Relaxed structures from a DFT study of interstitial Cu at the perfect 60° dislocation in Si (Fd-3m)

They can include metastable forms and reference structures, such as a clean host or a free molecule. Learned potentials proposed many of the starting structures, and made any amorphous part.

The defect in the dipole's cell (CuSi576, net moment 1 μB), relaxed in r2SCAN:
577
Lattice="18.2425 -18.9558 -1.0481 21.6862 18.9558 0.6063 0 0 15.3992" pbc="T T T"
Si 23.825 -0.401 -0.188
Si 25.968 0.447 -0.183
Si 17.621 -2.761 -0.061
Si 19.833 -16.199 0.008
Si 22.114 -15.397 0.021
Si 15.472 -3.598 0.006
Si 22.093 -3.561 -0.032
Si 24.299 -2.739 -0.005
Si 15.499 -15.432 0.064
Si 15.647 -13.082 0.133
Si 22.279 -13.031 0.071
Si 24.55 -12.269 0.112
Si 17.851 -12.248 0.087
Si 17.892 -9.89 0.106
Si 24.594 -9.875 0.109
Si 20.102 -9.084 0.082
Si 13.497 -6.834 0.144
Si 20.045 -6.722 0.051
Si 26.838 -6.653 0.126
Si 15.638 -5.951 0.086
Si 22.256 -5.926 0.051
Si 11.292 -3.18 0.142
Si 13.542 -9.152 0.174
Si 26.848 -9.078 0.169
Si 29.09 -5.771 0.194
Si 29.094 -3.318 0.156
Si 11.342 -9.883 0.34
Si 10.887 -0.931 0.329
Si 31.54 -2.638 0.363
Si 9.123 -6.143 0.48
Si 38.801 -0.427 0.512
Si 32.257 -0.337 0.461
Si 34.525 0.399 0.517
Si 6.908 -6.783 0.602
Si 9.136 -3.857 0.586
Si 34.967 2.731 0.729
Si 4.979 -2.743 0.754
Si 30.805 3.839 0.897
Si 33.033 6.766 0.878
Si 5.427 -0.408 0.967
Si 7.703 0.312 1.036
Si 1.145 0.417 0.972
Si 30.817 6.127 0.998
Si 8.399 2.62 1.132
Si 28.596 9.866 1.138
Si 29.068 0.885 1.165
Si 28.653 3.141 1.321
Si 10.839 3.289 1.341
Si 10.841 5.743 1.296
Si 26.445 6.806 1.326
Si 13.086 9.058 1.318
Si 26.399 9.128 1.301
Si 24.294 13.069 1.347
Si 17.675 5.912 1.432
Si 24.298 5.935 1.39
Si 13.092 6.632 1.36
Si 19.887 6.709 1.43
Si 19.833 9.072 1.4
Si 15.34 9.858 1.376
Si 22.044 9.878 1.374
Si 22.089 12.238 1.394
Si 15.389 12.252 1.378
Si 17.66 13.017 1.414
Si 24.445 15.422 1.416
Si 15.62 2.725 1.495
Si 22.31 2.748 1.538
Si 17.828 3.546 1.514
Si 24.46 3.582 1.47
Si 17.831 15.383 1.469
Si 20.111 16.189 1.477
Si 13.971 -0.458 1.673
Si 20.539 -0.413 1.724
Si 16.11 0.388 1.662
Si 22.717 0.407 1.732
Si 27.19 -0.304 1.756
Si 18.768 -15.396 1.944
Si 18.749 -3.568 1.881
Si 25.538 -3.503 1.945
Si 14.37 -2.809 1.925
Si 20.932 -2.76 1.871
Si 16.536 -16.24 1.968
Si 18.937 -13.037 2.001
Si 21.174 -12.235 1.996
Si 21.221 -9.868 2.006
Si 16.797 -9.098 2.036
Si 23.458 -9.08 2.024
Si 16.735 -6.745 2.012
Si 23.416 -6.701 1.987
Si 18.919 -5.928 1.968
Si 25.65 -5.887 2.026
Si 12.358 -3.908 2.046
Si 27.779 -2.617 2.01
Si 14.585 -12.264 2.067
Si 14.613 -9.927 2.095
Si 27.973 -9.924 2.113
Si 30.228 -6.626 2.144
Si 12.432 -6.19 2.122
Si 32.514 -5.887 2.249
Si 10.238 -9.164 2.304
Si 32.639 -3.503 2.295
Si 31.193 0.706 2.276
Si 10.226 -6.864 2.365
Si 34.983 -2.764 2.351
Si 35.514 -0.438 2.438
Si 8.116 -2.95 2.547
Si 37.777 0.381 2.455
Si 5.859 -5.962 2.55
Si 5.928 -3.634 2.647
Si 33.971 3.611 2.67
Si 10.84 -0.899 2.774
Si 31.766 2.934 2.762
Si 34.065 5.941 2.774
Si 2.187 -0.396 2.898
Si 4.472 0.409 2.936
Si 8.562 -0.668 2.957
Si 4.956 2.745 2.994
Si 29.722 6.826 2.974
Si 29.698 9.13 3.034
Si 7.3 3.466 3.059
Si 7.421 5.857 3.093
Si 27.559 6.038 3.233
Si 9.708 6.598 3.198
Si 11.959 9.898 3.224
Si 25.309 9.932 3.22
Si 12.147 2.624 3.321
Si 14.284 5.876 3.307
Si 16.518 6.69 3.345
Si 23.191 6.728 3.315
Si 16.479 9.069 3.311
Si 23.135 9.083 3.292
Si 18.717 9.858 3.326
Si 18.768 12.225 3.337
Si 25.339 12.26 3.256
Si 21.006 13.029 3.33
Si 25.562 2.797 3.412
Si 14.394 3.493 3.384
Si 21.175 3.559 3.444
Si 27.655 3.709 3.356
Si 21.007 5.917 3.361
Si 21.181 15.389 3.391
Si 23.422 16.223 3.371
Si 12.685 0.304 3.501
Si 18.992 2.749 3.46
Si 17.219 -0.423 3.629
Si 19.383 0.402 3.62
Si 23.926 -0.392 3.679
Si 26.093 0.489 3.681
Si 22.104 -3.555 3.815
Si 17.628 -2.766 3.795
Si 24.319 -2.74 3.838
Si 19.831 -16.196 3.859
Si 15.481 -15.434 3.9
Si 22.109 -15.391 3.87
Si 22.277 -13.026 3.919
Si 17.848 -12.251 3.935
Si 20.102 -9.084 3.929
Si 20.047 -6.719 3.897
Si 15.638 -5.957 3.941
Si 22.26 -5.922 3.898
Si 15.482 -3.602 3.851
Si 11.214 -2.999 3.856
Si 15.64 -13.079 3.971
Si 24.548 -12.264 3.959
Si 17.891 -9.891 3.954
Si 24.593 -9.873 3.957
Si 26.847 -9.076 4.017
Si 13.51 -6.874 4.049
Si 26.837 -6.652 3.973
Si 29.086 -5.766 4.036
Si 29.082 -3.317 3.989
Si 13.545 -9.184 4.053
Si 11.339 -9.907 4.196
Si 31.504 -2.644 4.197
Si 32.077 -0.313 4.216
Si 9.133 -6.097 4.318
Si 34.418 0.405 4.325
Si 6.918 -6.756 4.444
Si 9.129 -3.798 4.411
Si 38.809 -0.433 4.367
Si 5.004 -2.746 4.621
Si 34.939 2.73 4.56
Si 33.022 6.74 4.736
Si 1.132 0.422 4.817
Si 30.811 3.782 4.768
Si 5.529 -0.421 4.858
Si 30.808 6.081 4.86
Si 7.874 0.29 4.974
Si 8.432 2.626 4.993
Si 28.6 9.89 4.982
Si 26.43 6.852 5.123
Si 26.395 9.164 5.122
Si 10.854 3.297 5.2
Si 10.847 5.747 5.151
Si 24.298 5.945 5.235
Si 13.095 6.635 5.212
Si 13.086 9.059 5.169
Si 15.34 9.857 5.228
Si 22.045 9.878 5.225
Si 15.388 12.248 5.229
Si 22.09 12.239 5.247
Si 24.301 13.064 5.208
Si 15.61 2.725 5.342
Si 28.725 2.977 5.315
Si 24.449 3.59 5.323
Si 17.672 5.909 5.285
Si 19.885 6.707 5.283
Si 19.833 9.072 5.252
Si 17.659 13.013 5.265
Si 17.828 15.377 5.316
Si 24.461 15.419 5.281
Si 20.107 16.185 5.325
Si 22.302 2.754 5.381
Si 17.825 3.541 5.364
Si 13.839 -0.503 5.496
Si 16.006 0.377 5.496
Si 22.712 0.411 5.545
Si 20.548 -0.413 5.555
Si 18.755 -3.571 5.732
Si 20.937 -2.76 5.717
Si 27.251 -0.32 5.674
Si 16.52 -16.236 5.811
Si 18.76 -15.4 5.793
Si 21.171 -12.238 5.848
Si 23.413 -6.705 5.837
Si 18.927 -5.929 5.818
Si 12.286 -3.739 5.809
Si 25.535 -3.51 5.795
Si 14.372 -2.811 5.763
Si 18.933 -13.04 5.851
Si 14.602 -12.278 5.922
Si 21.218 -9.871 5.856
Si 16.803 -9.096 5.887
Si 23.456 -9.084 5.873
Si 16.744 -6.742 5.862
Si 12.384 -6.064 5.938
Si 25.647 -5.891 5.876
Si 27.78 -2.64 5.859
Si 14.631 -9.952 5.954
Si 27.974 -9.918 5.962
Si 30.226 -6.616 5.989
Si 10.241 -9.146 6.144
Si 32.512 -5.873 6.094
Si 32.637 -3.485 6.13
Si 10.218 -6.843 6.205
Si 34.979 -2.758 6.193
Si 35.471 -0.425 6.248
Si 31.38 0.653 6.226
Si 37.755 0.385 6.286
Si 5.877 -5.957 6.406
Si 8.179 -2.95 6.421
Si 29.1 0.878 6.399
Si 5.973 -3.626 6.512
Si 34.014 3.619 6.532
Si 31.826 2.935 6.631
Si 34.082 5.946 6.628
Si 2.167 -0.392 6.727
Si 4.433 0.421 6.746
Si 4.955 2.751 6.835
Si 29.713 6.848 6.812
Si 8.764 -0.725 6.915
Si 7.3 3.482 6.9
Si 7.42 5.868 6.938
Si 29.702 9.148 6.874
Si 9.708 6.606 7.046
Si 27.579 3.89 7.121
Si 27.507 6.173 7.052
Si 23.14 9.086 7.143
Si 11.96 9.906 7.073
Si 25.325 9.909 7.081
Si 25.357 12.248 7.113
Si 12.15 2.593 7.181
Si 25.562 2.799 7.248
Si 14.39 3.484 7.238
Si 14.28 5.869 7.16
Si 21.014 5.916 7.211
Si 16.514 6.688 7.197
Si 23.199 6.733 7.165
Si 16.475 9.068 7.163
Si 18.713 9.856 7.177
Si 18.763 12.224 7.188
Si 21 13.026 7.181
Si 21.168 15.386 7.24
Si 23.405 16.227 7.214
Si 18.994 2.748 7.309
Si 21.179 3.556 7.296
Si 17.216 -0.419 7.444
Si 12.749 0.278 7.425
Si 23.819 -0.4 7.513
Si 19.393 0.401 7.45
Si 25.957 0.449 7.494
Si 17.621 -2.761 7.637
Si 19.832 -16.199 7.707
Si 22.114 -15.397 7.72
Si 20.046 -6.722 7.75
Si 22.257 -5.924 7.748
Si 15.472 -3.598 7.705
Si 22.097 -3.56 7.664
Si 24.303 -2.738 7.679
Si 15.499 -15.433 7.764
Si 15.647 -13.083 7.833
Si 22.279 -13.03 7.77
Si 24.55 -12.268 7.811
Si 17.851 -12.249 7.787
Si 17.892 -9.89 7.805
Si 24.594 -9.874 7.808
Si 20.102 -9.084 7.781
Si 13.497 -6.834 7.843
Si 26.839 -6.65 7.822
Si 15.638 -5.95 7.785
Si 29.089 -3.305 7.838
Si 11.292 -3.179 7.842
Si 13.542 -9.152 7.873
Si 26.849 -9.075 7.868
Si 29.089 -5.758 7.888
Si 11.342 -9.882 8.04
Si 31.524 -2.627 8.047
Si 10.887 -0.931 8.029
Si 32.241 -0.327 8.146
Si 9.124 -6.142 8.18
Si 38.8 -0.427 8.21
Si 34.516 0.397 8.215
Si 6.909 -6.783 8.302
Si 9.137 -3.856 8.287
Si 34.967 2.73 8.424
Si 4.979 -2.744 8.454
Si 30.805 3.84 8.589
Si 33.032 6.767 8.576
Si 5.428 -0.408 8.667
Si 7.703 0.312 8.736
Si 1.145 0.417 8.671
Si 30.817 6.126 8.697
Si 29.049 0.913 8.846
Si 8.399 2.62 8.832
Si 28.597 9.866 8.838
Si 28.648 3.162 9.023
Si 10.84 3.29 9.041
Si 10.841 5.744 8.996
Si 26.439 6.817 9.029
Si 13.084 9.062 9.018
Si 26.397 9.136 9.004
Si 24.295 13.068 9.046
Si 17.675 5.912 9.132
Si 24.295 5.94 9.09
Si 13.091 6.635 9.061
Si 19.887 6.709 9.129
Si 19.834 9.072 9.1
Si 15.338 9.865 9.079
Si 22.045 9.878 9.074
Si 22.089 12.238 9.094
Si 15.383 12.262 9.079
Si 17.656 13.02 9.115
Si 24.446 15.421 9.117
Si 15.62 2.725 9.194
Si 22.307 2.75 9.238
Si 17.828 3.546 9.213
Si 24.456 3.587 9.165
Si 17.818 15.386 9.169
Si 20.103 16.189 9.179
Si 13.972 -0.458 9.373
Si 20.533 -0.413 9.423
Si 27.179 -0.285 9.44
Si 16.11 0.388 9.361
Si 22.709 0.407 9.427
Si 18.771 -15.394 9.644
Si 18.748 -3.568 9.578
Si 25.525 -3.5 9.636
Si 14.371 -2.809 9.625
Si 20.931 -2.76 9.565
Si 16.54 -16.237 9.668
Si 18.94 -13.035 9.701
Si 21.175 -12.233 9.696
Si 21.222 -9.867 9.705
Si 16.797 -9.098 9.735
Si 23.459 -9.078 9.722
Si 16.735 -6.745 9.711
Si 23.417 -6.7 9.685
Si 18.919 -5.928 9.666
Si 25.651 -5.883 9.721
Si 12.358 -3.908 9.746
Si 27.757 -2.6 9.681
Si 14.585 -12.264 9.765
Si 14.614 -9.927 9.794
Si 27.972 -9.921 9.812
Si 30.224 -6.617 9.837
Si 12.432 -6.191 9.821
Si 10.238 -9.165 10.003
Si 32.506 -5.874 9.955
Si 32.615 -3.482 9.982
Si 31.176 0.71 9.964
Si 10.226 -6.864 10.065
Si 34.972 -2.755 10.057
Si 35.522 -0.434 10.13
Si 8.117 -2.95 10.246
Si 37.782 0.384 10.154
Si 5.859 -5.961 10.25
Si 5.929 -3.634 10.347
Si 33.975 3.61 10.366
Si 10.841 -0.898 10.475
Si 31.77 2.933 10.454
Si 34.065 5.941 10.471
Si 2.187 -0.396 10.597
Si 4.472 0.41 10.636
Si 8.562 -0.668 10.657
Si 4.957 2.745 10.693
Si 29.721 6.825 10.672
Si 29.698 9.129 10.734
Si 7.3 3.467 10.759
Si 7.422 5.858 10.793
Si 27.554 6.05 10.936
Si 9.708 6.599 10.898
Si 11.957 9.903 10.926
Si 25.307 9.935 10.923
Si 12.147 2.624 11.021
Si 27.645 3.723 11.048
Si 14.284 5.876 11.006
Si 16.518 6.691 11.045
Si 23.19 6.729 11.015
Si 16.479 9.07 11.01
Si 23.134 9.083 10.992
Si 18.717 9.858 11.025
Si 18.766 12.226 11.036
Si 25.338 12.262 10.957
Si 21.005 13.029 11.03
Si 25.555 2.804 11.109
Si 14.394 3.493 11.083
Si 21.173 3.559 11.143
Si 21.006 5.917 11.061
Si 21.179 15.389 11.09
Si 23.421 16.223 11.071
Si 12.685 0.304 11.201
Si 18.99 2.748 11.16
Si 17.218 -0.424 11.329
Si 19.382 0.401 11.321
Si 23.913 -0.39 11.377
Si 26.076 0.493 11.359
Si 22.095 -3.556 11.513
Si 17.629 -2.767 11.494
Si 24.307 -2.737 11.528
Si 19.834 -16.194 11.558
Si 15.495 -15.421 11.6
Si 22.111 -15.388 11.57
Si 22.279 -13.024 11.619
Si 17.853 -12.246 11.634
Si 20.104 -9.082 11.629
Si 20.047 -6.718 11.596
Si 15.637 -5.958 11.641
Si 22.259 -5.922 11.596
Si 15.482 -3.603 11.551
Si 11.215 -2.999 11.555
Si 15.646 -13.071 11.671
Si 24.549 -12.262 11.658
Si 17.893 -9.887 11.653
Si 24.594 -9.87 11.656
Si 26.849 -9.074 11.717
Si 13.509 -6.875 11.748
Si 26.835 -6.646 11.672
Si 29.094 -5.776 11.747
Si 29.016 -3.308 11.672
Si 13.544 -9.186 11.752
Si 11.338 -9.909 11.895
Si 31.539 -2.606 11.935
Si 32.118 -0.272 11.903
Si 9.133 -6.097 12.018
Si 34.463 0.431 12.024
Si 6.918 -6.756 12.143
Si 9.129 -3.798 12.111
Si 38.812 -0.434 12.066
Si 5.004 -2.745 12.32
Si 34.958 2.749 12.258
Si 33.022 6.736 12.434
Si 1.133 0.424 12.516
Si 30.817 3.777 12.46
Si 5.529 -0.42 12.558
Si 30.806 6.079 12.56
Si 7.873 0.291 12.674
Si 8.432 2.626 12.693
Si 28.599 9.89 12.682
Cu 29.682 -1.171 12.85
Si 26.428 6.854 12.827
Si 26.394 9.167 12.825
Si 10.854 3.297 12.899
Si 10.847 5.747 12.85
Si 24.297 5.945 12.936
Si 13.095 6.635 12.911
Si 13.087 9.059 12.867
Si 15.34 9.859 12.926
Si 22.045 9.878 12.926
Si 22.09 12.239 12.946
Si 15.388 12.251 12.927
Si 24.3 13.065 12.908
Si 15.609 2.724 13.042
Si 28.729 2.971 12.99
Si 24.446 3.589 13.023
Si 17.672 5.908 12.984
Si 19.885 6.706 12.983
Si 19.833 9.071 12.952
Si 17.658 13.013 12.964
Si 17.826 15.377 13.014
Si 24.461 15.421 12.98
Si 20.105 16.186 13.023
Si 22.299 2.755 13.081
Si 17.824 3.54 13.064
Si 13.839 -0.503 13.196
Si 16.006 0.376 13.197
Si 22.71 0.413 13.248
Si 20.547 -0.414 13.257
Si 18.754 -3.572 13.433
Si 20.936 -2.76 13.419
Si 27.22 -0.33 13.354
Si 16.525 -16.233 13.511
Si 18.763 -15.398 13.493
Si 21.172 -12.238 13.547
Si 23.408 -6.708 13.537
Si 18.927 -5.929 13.518
Si 12.286 -3.74 13.509
Si 25.49 -3.522 13.495
Si 14.373 -2.812 13.463
Si 18.935 -13.039 13.551
Si 14.603 -12.278 13.622
Si 21.218 -9.871 13.556
Si 16.803 -9.096 13.586
Si 23.455 -9.086 13.574
Si 16.743 -6.742 13.562
Si 12.384 -6.065 13.637
Si 25.643 -5.9 13.579
Si 27.739 -2.671 13.59
Si 14.631 -9.952 13.654
Si 27.974 -9.917 13.662
Si 30.234 -6.618 13.698
Si 10.24 -9.148 13.843
Si 32.519 -5.875 13.796
Si 10.217 -6.844 13.904
Si 32.657 -3.487 13.852
Si 34.994 -2.756 13.896
Si 31.417 0.649 13.935
Si 35.484 -0.423 13.951
Si 37.763 0.387 13.985
Si 5.876 -5.957 14.106
Si 8.178 -2.95 14.12
Si 29.102 0.881 14.112
Si 5.973 -3.625 14.211
Si 34.02 3.618 14.232
Si 31.825 2.948 14.333
Si 34.081 5.947 14.329
Si 2.166 -0.391 14.427
Si 4.432 0.423 14.445
Si 4.956 2.751 14.535
Si 29.714 6.845 14.512
Si 8.763 -0.725 14.614
Si 7.3 3.483 14.599
Si 7.421 5.869 14.638
Si 29.701 9.147 14.574
Si 27.513 6.158 14.746
Si 9.708 6.606 14.746
Si 27.587 3.869 14.815
Si 23.14 9.085 14.843
Si 11.961 9.903 14.772
Si 25.325 9.91 14.783
Si 25.356 12.249 14.813
Si 12.149 2.592 14.88
Si 25.563 2.794 14.946
Si 14.39 3.482 14.937
Si 14.28 5.868 14.858
Si 21.014 5.915 14.912
Si 16.514 6.686 14.895
Si 23.199 6.731 14.866
Si 16.476 9.065 14.859
Si 18.714 9.855 14.875
Si 18.764 12.222 14.886
Si 21 13.026 14.88
Si 21.17 15.386 14.937
Si 23.405 16.229 14.912
Si 18.994 2.748 15.01
Si 21.178 3.555 14.998
Si 17.217 -0.419 15.145
Si 12.748 0.277 15.125
Si 19.393 0.4 15.152
